Relaxed structures from a DFT study of these cases:
- bis(ethylcyclopentadienyl)ruthenium adsorbed on a full inhibitor layer of 3-hexyne (bound by hexyne → C6H9* + ½ H2; 2.7 per nm²) on bare Cu(111)
- the reaction Ru(EtCp)2 → C14H17Ru* + H* (by C-H scission; Ru(EtCp)2 = bis(ethylcyclopentadienyl)ruthenium) at a full inhibitor layer of 3-hexyne (bound by hexyne → C6H9* + ½ H2; 2.7 per nm²) on bare Cu(111)
- the reaction Ru(EtCp)2 → Ru(EtCp)* + EtCp* (Ru(EtCp)2 = bis(ethylcyclopentadienyl)ruthenium) at a full inhibitor layer of 3-hexyne (bound by hexyne → C6H9* + ½ H2; 2.7 per nm²) on bare Cu(111)
- bis(ethylcyclopentadienyl)ruthenium adsorbed on a full inhibitor layer of 3-hexyne (bound by hexyne → C6H9* + ½ H2; 2.7 per nm²), less one molecule per cell, on bare Cu(111)
- the reaction Ru(EtCp)2 → C14H17Ru* + H* (by C-H scission; Ru(EtCp)2 = bis(ethylcyclopentadienyl)ruthenium) at a full inhibitor layer of 3-hexyne (bound by hexyne → C6H9* + ½ H2; 2.7 per nm²), less one molecule per cell, on bare Cu(111)

They can include metastable forms and reference structures, such as a clean host or a free molecule. Learned potentials proposed many of the starting structures, and made any amorphous part.

A slab (C38Cu108H54Ru), relaxed in r2SCAN+rVV10 with the first 54 atoms held:
201
Lattice="13.0813 0 0 -6.5407 11.3288 0 0 0 30" pbc="T T F"
Cu 2.907 0 6
Cu 7.267 0 6
Cu 11.628 0 6
Cu 0.727 1.259 6
Cu 5.087 1.259 6
Cu 9.448 1.259 6
Cu -1.454 2.518 6
Cu 2.907 2.518 6
Cu 7.267 2.518 6
Cu 0.727 3.776 6
Cu 5.087 3.776 6
Cu 9.448 3.776 6
Cu -1.454 5.035 6
Cu 2.907 5.035 6
Cu 7.267 5.035 6
Cu -3.634 6.294 6
Cu 0.727 6.294 6
Cu 5.087 6.294 6
Cu -1.454 7.553 6
Cu 2.907 7.553 6
Cu 7.267 7.553 6
Cu -3.634 8.811 6
Cu 0.727 8.811 6
Cu 5.087 8.811 6
Cu -5.814 10.07 6
Cu -1.453 10.07 6
Cu 2.907 10.07 6
Cu 1.454 0 8.056
Cu 5.814 0 8.056
Cu 10.174 0 8.056
Cu -0.727 1.259 8.056
Cu 3.634 1.259 8.056
Cu 7.994 1.259 8.056
Cu 1.454 2.518 8.056
Cu 5.814 2.518 8.056
Cu 10.174 2.518 8.056
Cu -0.727 3.776 8.056
Cu 3.634 3.776 8.056
Cu 7.994 3.776 8.056
Cu -2.907 5.035 8.056
Cu 1.454 5.035 8.056
Cu 5.814 5.035 8.056
Cu -0.727 6.294 8.056
Cu 3.634 6.294 8.056
Cu 7.994 6.294 8.056
Cu -2.907 7.553 8.056
Cu 1.454 7.553 8.056
Cu 5.814 7.553 8.056
Cu -5.087 8.811 8.056
Cu -0.727 8.811 8.056
Cu 3.634 8.811 8.056
Cu -2.907 10.07 8.056
Cu 1.454 10.07 8.056
Cu 5.814 10.07 8.056
Cu 2.158 1.223 10.131
Cu 6.525 1.241 10.133
Cu 10.893 1.233 10.121
Cu 0.002 2.512 10.097
Cu 4.369 2.495 10.091
Cu 8.738 2.484 10.11
Cu -2.166 3.765 10.115
Cu 2.167 3.752 10.073
Cu 6.541 3.79 10.091
Cu -0.009 5.023 10.135
Cu 4.323 5.037 10.123
Cu 8.693 5.03 10.09
Cu -2.181 6.263 10.087
Cu 2.164 6.277 10.078
Cu 6.514 6.296 10.101
Cu 0.006 7.527 10.099
Cu 4.366 7.536 10.116
Cu 8.707 7.542 10.088
Cu -2.174 8.812 10.071
Cu 2.182 8.815 10.065
Cu 6.53 8.776 10.122
Cu -4.344 10.07 10.087
Cu -0.012 10.085 10.107
Cu -2.166 11.325 10.1
Cu 6.523 11.306 10.083
Cu 8.696 0.013 10.165
Cu 4.383 10.055 10.155
Cu 2.905 2.498 12.083
Cu -1.447 2.571 12.123
Cu 7.273 2.561 12.082
Cu 5.065 3.771 12.089
Cu 9.417 3.815 12.073
Cu -3.598 6.282 12.107
Cu -1.453 7.552 12.07
Cu 2.881 7.561 12.073
Cu -3.618 8.771 12.098
Cu 0.745 8.818 12.072
Cu -5.747 10.04 12.062
Cu 2.897 10.038 12.107
Cu 0.706 1.196 12.169
Cu 5.074 1.352 12.23
Cu 0.752 3.685 12.16
Cu 2.827 5.013 12.174
Cu -1.462 5.059 12.244
Cu 7.234 5.076 12.18
Cu 4.985 6.206 12.219
Cu 0.742 6.394 12.201
Cu 7.375 7.541 12.194
Cu 5.088 8.759 12.239
Cu -1.488 9.964 12.162
Cu 5.123 11.221 12.225
Cu -3.59 11.315 12.189
Cu 7.262 0.001 12.275
Cu 9.47 1.247 12.28
C 5.7 0.037 13.69
C 11.061 1.328 13.737
C -0.675 1.358 13.689
C 0.054 4.953 13.693
C 1.403 5.018 13.666
C 6.563 6.33 13.692
C 5.704 7.379 13.733
C -2.193 11.256 13.663
C -1.168 4.98 14.349
C 9.832 1.322 14.383
C 5.197 8.503 14.366
C 0.342 11.191 14.39
H 9.536 3.453 14.515
H -1.596 4.015 14.602
H 4.133 8.518 14.589
H 7.023 9.603 14.624
H 7.4 0.759 14.707
H 5.847 3.85 14.702
H -1.286 7.098 14.746
H 0.192 9.06 14.658
H 9.511 0.359 14.775
H 0.842 2.351 14.794
H 3.197 4.688 14.809
H 7.997 5.197 14.812
H -3.958 10.911 14.844
H 2.573 7.141 14.868
H 0.822 0.631 15.018
C 0.167 1.504 14.953
H 3.226 2.04 14.995
H 8.14 2.522 15.022
C 9.232 2.54 15.035
C 2.172 5.026 14.98
C 7.019 5.657 14.982
C -2.926 11.24 14.995
C 6.052 9.479 15.117
H 1.748 9.732 15.144
C 0.671 9.923 15.128
H -2.749 6.203 15.153
C -1.658 6.154 15.153
H 5.565 10.452 15.156
C 6.044 4.596 15.482
C 2.176 6.423 15.591
H -2.451 10.493 15.643
C 3.646 1.282 15.664
H 1.704 4.315 15.673
H 5.09 5.044 15.767
H 7.146 6.424 15.756
H 1.162 6.741 15.845
H 4.673 1.575 15.893
H -4.418 8.135 15.874
H 9.551 2.616 16.085
H 6.241 9.141 16.143
H -1.321 6.074 16.195
H 0.326 9.983 16.169
C -0.59 1.689 16.262
H -1.164 2.617 16.262
H 6.454 4.079 16.354
H 11.799 0.867 16.455
H 2.788 6.457 16.496
H 3.071 1.281 16.594
H 5.16 7.242 16.881
C -4.222 8.338 16.917
H 0.116 1.736 17.095
H -4.879 10.464 17.137
C -4.454 9.579 17.586
H -3.377 6.406 17.669
C -3.662 7.429 17.865
C 5.458 7.353 17.914
H 6.284 5.339 18.414
H 4.903 9.474 18.373
Ru 7.438 8.026 18.555
C 6.053 6.345 18.73
C 5.323 8.536 18.703
H 1.637 0.818 18.852
C -4.035 9.45 18.949
C -3.545 8.114 19.113
H -6.077 11.154 19.717
C 1.459 0.27 19.779
C 6.295 6.893 20.031
H -3.148 7.704 20.031
C 5.836 8.251 20.006
C -4.025 10.523 19.992
H -3.032 10.99 20.005
H 7.329 4.269 20.302
H 8.647 5.44 20.283
H 1.468 0.995 20.595
H 5.872 8.936 20.84
C 7.817 5.056 20.879
H -4.155 10.058 20.974
C 6.844 6.176 21.223
H 8.221 4.598 21.783
H 6.007 5.763 21.801
H 7.331 6.907 21.876

A slab (C38Cu108H54Ru), relaxed in r2SCAN+rVV10 with the first 54 atoms held:
201
Lattice="13.0813 0 0 -6.5407 11.3288 0 0 0 30" pbc="T T F"
Cu 2.907 0 6
Cu 7.267 0 6
Cu 11.628 0 6
Cu 0.727 1.259 6
Cu 5.087 1.259 6
Cu 9.448 1.259 6
Cu -1.454 2.518 6
Cu 2.907 2.518 6
Cu 7.267 2.518 6
Cu 0.727 3.776 6
Cu 5.087 3.776 6
Cu 9.448 3.776 6
Cu -1.454 5.035 6
Cu 2.907 5.035 6
Cu 7.267 5.035 6
Cu -3.634 6.294 6
Cu 0.727 6.294 6
Cu 5.087 6.294 6
Cu -1.454 7.553 6
Cu 2.907 7.553 6
Cu 7.267 7.553 6
Cu -3.634 8.811 6
Cu 0.727 8.811 6
Cu 5.087 8.811 6
Cu -5.814 10.07 6
Cu -1.453 10.07 6
Cu 2.907 10.07 6
Cu 1.454 0 8.056
Cu 5.814 0 8.056
Cu 10.174 0 8.056
Cu -0.727 1.259 8.056
Cu 3.634 1.259 8.056
Cu 7.994 1.259 8.056
Cu 1.454 2.518 8.056
Cu 5.814 2.518 8.056
Cu 10.174 2.518 8.056
Cu -0.727 3.776 8.056
Cu 3.634 3.776 8.056
Cu 7.994 3.776 8.056
Cu -2.907 5.035 8.056
Cu 1.454 5.035 8.056
Cu 5.814 5.035 8.056
Cu -0.727 6.294 8.056
Cu 3.634 6.294 8.056
Cu 7.994 6.294 8.056
Cu -2.907 7.553 8.056
Cu 1.454 7.553 8.056
Cu 5.814 7.553 8.056
Cu -5.087 8.811 8.056
Cu -0.727 8.811 8.056
Cu 3.634 8.811 8.056
Cu -2.907 10.07 8.056
Cu 1.454 10.07 8.056
Cu 5.814 10.07 8.056
Cu 2.156 1.22 10.132
Cu 6.527 1.243 10.133
Cu 10.893 1.233 10.125
Cu 0.002 2.513 10.104
Cu 4.367 2.493 10.087
Cu 8.737 2.485 10.11
Cu 2.166 3.749 10.071
Cu -2.166 3.761 10.116
Cu 6.541 3.792 10.094
Cu -0.006 5.021 10.133
Cu 4.321 5.032 10.111
Cu 8.695 5.03 10.09
Cu -2.178 6.26 10.09
Cu 2.164 6.277 10.074
Cu 6.517 6.295 10.096
Cu 0.006 7.527 10.098
Cu 4.366 7.54 10.109
Cu 8.71 7.543 10.084
Cu -2.175 8.813 10.075
Cu 2.178 8.82 10.062
Cu 6.53 8.777 10.128
Cu -4.347 10.07 10.093
Cu -0.015 10.086 10.108
Cu -2.168 11.324 10.101
Cu 6.522 11.307 10.085
Cu 8.696 0.015 10.164
Cu 4.382 10.055 10.157
Cu 2.906 2.495 12.081
Cu -1.444 2.564 12.134
Cu 7.274 2.567 12.086
Cu 5.065 3.768 12.086
Cu 9.421 3.815 12.075
Cu -3.596 6.281 12.105
Cu -1.455 7.549 12.071
Cu 2.875 7.562 12.055
Cu -3.621 8.773 12.103
Cu 0.739 8.817 12.075
Cu -5.752 10.039 12.074
Cu 2.89 10.041 12.105
Cu 0.703 1.2 12.173
Cu 5.077 1.353 12.217
Cu 0.759 3.694 12.169
Cu -1.452 5.04 12.238
Cu 2.822 5.011 12.156
Cu 7.234 5.081 12.186
Cu 4.975 6.196 12.183
Cu 0.734 6.392 12.202
Cu 7.379 7.539 12.192
Cu 5.082 8.763 12.248
Cu -1.492 9.967 12.175
Cu 5.122 11.212 12.232
Cu -3.593 11.314 12.196
Cu 9.466 1.252 12.283
Cu 0.719 11.326 12.274
C 5.7 0.041 13.687
C -0.688 1.312 13.695
C 11.048 1.317 13.74
C 0.089 4.97 13.738
C 1.428 5.07 13.695
C 6.545 6.391 13.67
C 5.559 7.335 13.711
C -2.196 11.3 13.67
C -1.162 4.921 14.331
C 9.819 1.323 14.388
C 5.016 8.407 14.391
C 0.336 11.196 14.394
H 9.553 3.457 14.54
H 3.934 8.451 14.502
H -1.513 3.929 14.602
H 7.402 0.762 14.7
H -1.433 7.027 14.681
H 0.132 9.075 14.713
H 9.487 0.362 14.775
H 3.147 2.129 14.821
H 0.875 2.209 14.822
H 7.884 5.11 14.755
H 5.572 4.104 14.883
H 3.008 4.321 14.916
H 2.869 6.051 14.9
H -3.919 10.966 14.917
C 3.635 0.034 15.013
H 0.757 0.487 15.019
C 0.153 1.397 14.963
C 2.274 5.131 14.957
C 7.001 5.722 14.958
H -2.871 6.05 14.997
H 6.872 9.301 14.984
H 8.152 2.539 15.066
C 9.245 2.544 15.059
C -1.781 6.068 15.076
H 1.719 9.716 15.152
C 0.647 9.935 15.152
C 5.831 9.262 15.316
H 5.442 10.28 15.35
C 3.603 1.457 15.555
C 5.918 4.86 15.597
H 4.616 1.819 15.749
H 7.317 6.514 15.652
H -3.318 8.194 15.717
H -2.375 10.713 15.716
H 5.056 5.467 15.885
H 9.585 2.607 16.103
H -1.53 6.021 16.142
H 0.323 10.033 16.197
C -0.598 1.605 16.271
H -1.125 2.561 16.284
H 0.892 4.179 16.341
C 1.501 5.084 16.268
H 5.81 8.858 16.338
H 0.832 5.943 16.362
H 11.746 0.82 16.454
H 3.03 1.511 16.484
H 6.294 4.349 16.487
C -3.243 8.544 16.736
H 8.7 4.947 17.014
H 0.108 1.605 17.105
H 2.191 5.097 17.115
H -5.247 9.47 17.076
H -1.155 7.986 17.346
C -4.265 9.237 17.454
C -2.1 8.447 17.593
H -1.759 4.526 17.662
C 8.697 5.353 18.015
H 6.648 6.247 18.208
Ru -3.768 7.388 18.495
C 7.614 6.043 18.646
C -2.002 4.552 18.728
H 10.195 2.567 18.754
C -2.433 9.067 18.838
C -3.775 9.563 18.759
H 6.722 10.725 18.76
C 9.798 5.297 18.929
H -1.157 2.583 19.119
H -1.184 5.082 19.224
C 10.986 3.121 19.265
H 2.369 0.066 19.748
H -1.785 9.15 19.7
H 6.725 9.248 19.723
C 7.068 10.284 19.697
C -4.495 10.347 19.812
C 8.039 6.415 19.96
C 9.383 5.957 20.132
H 10.754 3.122 20.331
H 6.591 10.829 20.513
H 7.452 6.947 20.693
H -4.177 9.992 20.796
H -3.091 6.084 21.017

A slab (C24Cu108H36), relaxed in r2SCAN+rVV10 with the first 54 atoms held:
168
Lattice="13.0813 0 0 -6.5407 11.3288 0 0 0 25" pbc="T T F"
Cu 2.907 0 6
Cu 7.267 0 6
Cu 11.628 0 6
Cu 0.727 1.259 6
Cu 5.087 1.259 6
Cu 9.448 1.259 6
Cu -1.454 2.518 6
Cu 2.907 2.518 6
Cu 7.267 2.518 6
Cu 0.727 3.776 6
Cu 5.087 3.776 6
Cu 9.448 3.776 6
Cu -1.454 5.035 6
Cu 2.907 5.035 6
Cu 7.267 5.035 6
Cu -3.634 6.294 6
Cu 0.727 6.294 6
Cu 5.087 6.294 6
Cu -1.454 7.553 6
Cu 2.907 7.553 6
Cu 7.267 7.553 6
Cu -3.634 8.811 6
Cu 0.727 8.811 6
Cu 5.087 8.811 6
Cu -5.814 10.07 6
Cu -1.453 10.07 6
Cu 2.907 10.07 6
Cu 1.454 0 8.056
Cu 5.814 0 8.056
Cu 10.174 0 8.056
Cu -0.727 1.259 8.056
Cu 3.634 1.259 8.056
Cu 7.994 1.259 8.056
Cu 1.454 2.518 8.056
Cu 5.814 2.518 8.056
Cu 10.174 2.518 8.056
Cu -0.727 3.776 8.056
Cu 3.634 3.776 8.056
Cu 7.994 3.776 8.056
Cu -2.907 5.035 8.056
Cu 1.454 5.035 8.056
Cu 5.814 5.035 8.056
Cu -0.727 6.294 8.056
Cu 3.634 6.294 8.056
Cu 7.994 6.294 8.056
Cu -2.907 7.553 8.056
Cu 1.454 7.553 8.056
Cu 5.814 7.553 8.056
Cu -5.087 8.811 8.056
Cu -0.727 8.811 8.056
Cu 3.634 8.811 8.056
Cu -2.907 10.07 8.056
Cu 1.454 10.07 8.056
Cu 5.814 10.07 8.056
Cu 8.709 0.014 10.121
Cu 2.144 1.236 10.107
Cu 10.903 1.238 10.113
Cu 6.537 1.261 10.087
Cu 0 2.519 10.103
Cu 4.366 2.477 10.093
Cu 8.738 2.493 10.107
Cu -2.163 3.764 10.12
Cu 2.167 3.751 10.075
Cu 6.534 3.802 10.091
Cu -0.005 5.032 10.133
Cu 4.316 5.022 10.124
Cu 8.699 5.035 10.089
Cu -2.169 6.271 10.096
Cu 2.157 6.276 10.08
Cu 6.515 6.298 10.096
Cu 4.364 7.533 10.11
Cu 8.714 7.543 10.082
Cu -2.168 8.834 10.097
Cu 2.154 8.811 10.084
Cu 6.534 8.772 10.131
Cu 4.392 10.044 10.131
Cu -4.361 10.057 10.072
Cu -0.005 10.076 10.138
Cu -2.185 11.318 10.086
Cu 6.524 11.303 10.087
Cu 0.019 7.558 10.159
Cu 2.937 10.05 12.046
Cu 2.917 2.451 12.089
Cu -1.441 2.566 12.147
Cu 7.268 2.581 12.074
Cu 5.05 3.698 12.095
Cu 9.427 3.824 12.078
Cu -3.607 6.293 12.099
Cu 2.87 7.543 12.051
Cu -1.486 7.595 12.086
Cu -3.634 8.804 12.111
Cu -5.77 10.025 12.086
Cu -3.692 11.316 12.116
Cu 7.34 0.121 12.182
Cu 0.678 1.212 12.176
Cu 5.09 1.205 12.173
Cu 9.497 1.278 12.23
Cu 0.761 3.691 12.157
Cu -1.459 5.049 12.24
Cu 2.801 4.999 12.167
Cu 7.229 5.068 12.178
Cu 4.962 6.151 12.198
Cu 0.711 6.411 12.246
Cu 7.377 7.534 12.197
Cu -1.57 10.077 12.224
Cu 5.126 11.196 12.222
Cu 5.082 8.733 12.25
Cu 0.736 8.888 12.269
C -0.743 1.291 13.704
C 1.379 5.014 13.702
C 6.557 6.332 13.659
C 5.599 7.305 13.693
C -0.736 11.255 13.713
C 10.998 1.207 13.754
C 0.034 5.047 13.752
C 0.246 10.326 13.771
C 9.738 1.184 14.338
C -1.207 4.84 14.338
C 5.088 8.383 14.394
C 0.916 9.307 14.412
H 2.004 9.357 14.44
H 4.012 8.427 14.545
H 9.352 0.205 14.621
H 9.48 3.303 14.62
H -1.411 3.808 14.616
H -1.989 6.841 14.581
H 5.443 1.766 14.747
H 7.808 4.963 14.75
H 0.836 2.166 14.832
H 2.96 4.142 14.829
C 5.332 0.693 14.944
H 0.734 0.441 14.985
H 4.25 0.534 15.018
C 0.119 1.347 14.962
H 8.041 2.348 14.979
H 5.433 4.201 15.032
C 2.236 4.954 14.96
C 7.004 5.674 14.957
H 2.841 5.868 14.987
H 6.971 9.251 14.953
C 9.132 2.361 15.054
C -2.011 5.871 15.082
H -3.056 5.564 15.151
H 0.545 7.34 15.195
H -0.812 8.463 15.349
C 5.939 9.211 15.313
C 0.273 8.377 15.395
H 5.557 10.229 15.379
H 7.431 6.46 15.595
C 5.872 4.962 15.685
H 5.08 5.661 15.962
H 9.401 2.35 16.119
H -1.626 6.001 16.103
H 7.102 0.416 16.177
C 6.016 0.328 16.255
C -0.638 1.514 16.274
H -1.179 2.462 16.305
H 0.873 3.871 16.263
C 1.483 4.775 16.273
H 5.945 8.789 16.327
H 11.713 0.716 16.425
H 0.597 8.619 16.415
H 0.819 5.617 16.476
H 6.236 4.473 16.592
H -0.756 10.633 16.55
H 5.68 0.994 17.052
H 0.058 1.498 17.115
H 2.19 4.696 17.101

A slab (C38Cu108H54Ru), relaxed in r2SCAN+rVV10 with the first 54 atoms held:
201
Lattice="13.0813 0 0 -6.5407 11.3288 0 0 0 30" pbc="T T F"
Cu 2.907 0 6
Cu 7.267 0 6
Cu 11.628 0 6
Cu 0.727 1.259 6
Cu 5.087 1.259 6
Cu 9.448 1.259 6
Cu -1.454 2.518 6
Cu 2.907 2.518 6
Cu 7.267 2.518 6
Cu 0.727 3.776 6
Cu 5.087 3.776 6
Cu 9.448 3.776 6
Cu -1.454 5.035 6
Cu 2.907 5.035 6
Cu 7.267 5.035 6
Cu -3.634 6.294 6
Cu 0.727 6.294 6
Cu 5.087 6.294 6
Cu -1.454 7.553 6
Cu 2.907 7.553 6
Cu 7.267 7.553 6
Cu -3.634 8.811 6
Cu 0.727 8.811 6
Cu 5.087 8.811 6
Cu -5.814 10.07 6
Cu -1.453 10.07 6
Cu 2.907 10.07 6
Cu 1.454 0 8.056
Cu 5.814 0 8.056
Cu 10.174 0 8.056
Cu -0.727 1.259 8.056
Cu 3.634 1.259 8.056
Cu 7.994 1.259 8.056
Cu 1.454 2.518 8.056
Cu 5.814 2.518 8.056
Cu 10.174 2.518 8.056
Cu -0.727 3.776 8.056
Cu 3.634 3.776 8.056
Cu 7.994 3.776 8.056
Cu -2.907 5.035 8.056
Cu 1.454 5.035 8.056
Cu 5.814 5.035 8.056
Cu -0.727 6.294 8.056
Cu 3.634 6.294 8.056
Cu 7.994 6.294 8.056
Cu -2.907 7.553 8.056
Cu 1.454 7.553 8.056
Cu 5.814 7.553 8.056
Cu -5.087 8.811 8.056
Cu -0.727 8.811 8.056
Cu 3.634 8.811 8.056
Cu -2.907 10.07 8.056
Cu 1.454 10.07 8.056
Cu 5.814 10.07 8.056
Cu 2.157 1.213 10.134
Cu 6.536 1.24 10.118
Cu 10.894 1.233 10.113
Cu 0.001 2.505 10.081
Cu 4.37 2.499 10.059
Cu 8.746 2.489 10.103
Cu -2.162 3.769 10.118
Cu 2.166 3.754 10.062
Cu 6.544 3.788 10.086
Cu -0.015 5.028 10.143
Cu 4.32 5.037 10.101
Cu 8.701 5.042 10.091
Cu -2.173 6.272 10.123
Cu 2.152 6.279 10.068
Cu 6.52 6.297 10.088
Cu -0.029 7.528 10.139
Cu 4.36 7.536 10.098
Cu -4.365 7.563 10.133
Cu -2.186 8.815 10.114
Cu 2.174 8.816 10.056
Cu 6.536 8.783 10.132
Cu -4.32 10.053 10.108
Cu -0.008 10.087 10.093
Cu 4.384 10.052 10.14
Cu -2.183 11.321 10.106
Cu 6.533 11.29 10.083
Cu 8.704 0.015 10.16
Cu 2.874 7.566 12.05
Cu 0.689 1.2 12.148
Cu 5.073 1.366 12.147
Cu 2.909 2.514 12.056
Cu -1.441 2.552 12.113
Cu 7.282 2.556 12.07
Cu 0.763 3.677 12.126
Cu 5.063 3.772 12.064
Cu 9.426 3.808 12.075
Cu 2.826 5.032 12.149
Cu -3.605 6.248 12.121
Cu 0.749 8.82 12.066
Cu -5.731 10.022 12.09
Cu 2.912 10.033 12.09
Cu -1.419 10.059 12.129
Cu 7.243 5.06 12.17
Cu 4.988 6.202 12.152
Cu 0.748 6.395 12.222
Cu 7.329 7.501 12.19
Cu -1.481 7.571 12.19
Cu 5.09 8.754 12.23
Cu 5.126 11.206 12.201
Cu 2.965 0.013 12.274
Cu 7.29 0.003 12.271
Cu 9.47 1.249 12.282
Cu -1.442 5.04 12.307
Cu -3.584 8.755 12.32
H -4.446 10.1 13.121
C 4.424 0.287 13.74
C -0.693 1.268 13.676
C 11.045 1.322 13.725
C 0.091 4.685 13.709
C 1.406 5.054 13.661
C 6.45 6.245 13.696
C 5.676 7.344 13.736
C -0.821 11.279 13.751
C -2.532 8.262 14.075
H -1.645 7.617 14.213
C 5.012 8.404 14.328
C 9.821 1.328 14.385
H -1.608 3.673 14.417
H -2.183 9.253 14.363
C 0.413 11.152 14.365
H 9.459 3.46 14.503
C -1.04 4.59 14.489
H 3.939 8.287 14.462
H 0.427 9.001 14.553
H 7.389 0.742 14.743
H 3.311 4.844 14.666
H 9.505 0.368 14.787
H 2.928 1.343 14.814
H 0.868 2.165 14.796
H 6.245 4.428 14.773
H -4.601 8.125 14.783
C 0.159 1.342 14.938
C 2.26 5.024 14.922
C 6.711 5.406 14.943
H 6.709 9.581 14.924
H 0.774 0.437 14.976
C 3.685 0.587 15.035
H 7.787 5.205 14.998
H 2.349 7.179 15.008
H 1.953 9.769 14.999
C 0.866 9.883 15.032
H 8.142 2.481 15.123
C 9.231 2.542 15.055
H -3.629 6.721 15.123
C -3.598 7.813 15.091
C 5.67 9.415 15.216
H 5.147 10.369 15.162
H -3.406 11.016 15.337
H 1.94 4.19 15.561
H -0.971 6.438 15.594
C -1.282 5.403 15.72
C 2.149 6.344 15.684
H 5.136 1.956 15.879
H -2.33 5.396 16.021
H 9.623 2.648 16.077
H 1.148 6.487 16.09
H 0.559 9.882 16.088
C 4.573 1.066 16.177
C 6.213 6.007 16.249
H 5.162 6.29 16.173
C -0.579 1.535 16.258
H -1.102 2.492 16.282
H 5.646 9.075 16.26
H 11.767 0.749 16.439
C -3.327 8.421 16.445
H 5.282 0.297 16.485
H 2.863 6.381 16.51
H 6.792 6.892 16.524
H -0.702 4.996 16.559
H -1.126 8.117 16.763
H 3.962 1.322 17.045
H -5.313 9.287 17.001
H 0.136 1.522 17.085
H 6.31 5.278 17.057
C -2.058 8.538 17.104
C -4.266 9.164 17.234
H 8.725 4.923 17.57
C -2.218 9.336 18.278
C -3.589 9.725 18.36
C 8.983 5.478 18.46
Ru -3.454 7.558 18.464
H -1.903 5.089 18.684
C -2.799 5.565 19.05
H -1.437 9.603 18.974
H 7.03 6.386 19.088
H -4.032 10.337 19.131
C 8.087 6.25 19.263
C -2.899 6.389 20.213
C 8.824 6.822 20.35
H -2.089 6.651 20.877
H 7.418 8.222 21.103
C 8.261 7.632 21.472
H -4.066 8.344 21.818
H 7.033 6.052 22.317
C 7.807 6.751 22.638
H 8.641 6.166 23.029
H 7.403 7.355 23.453
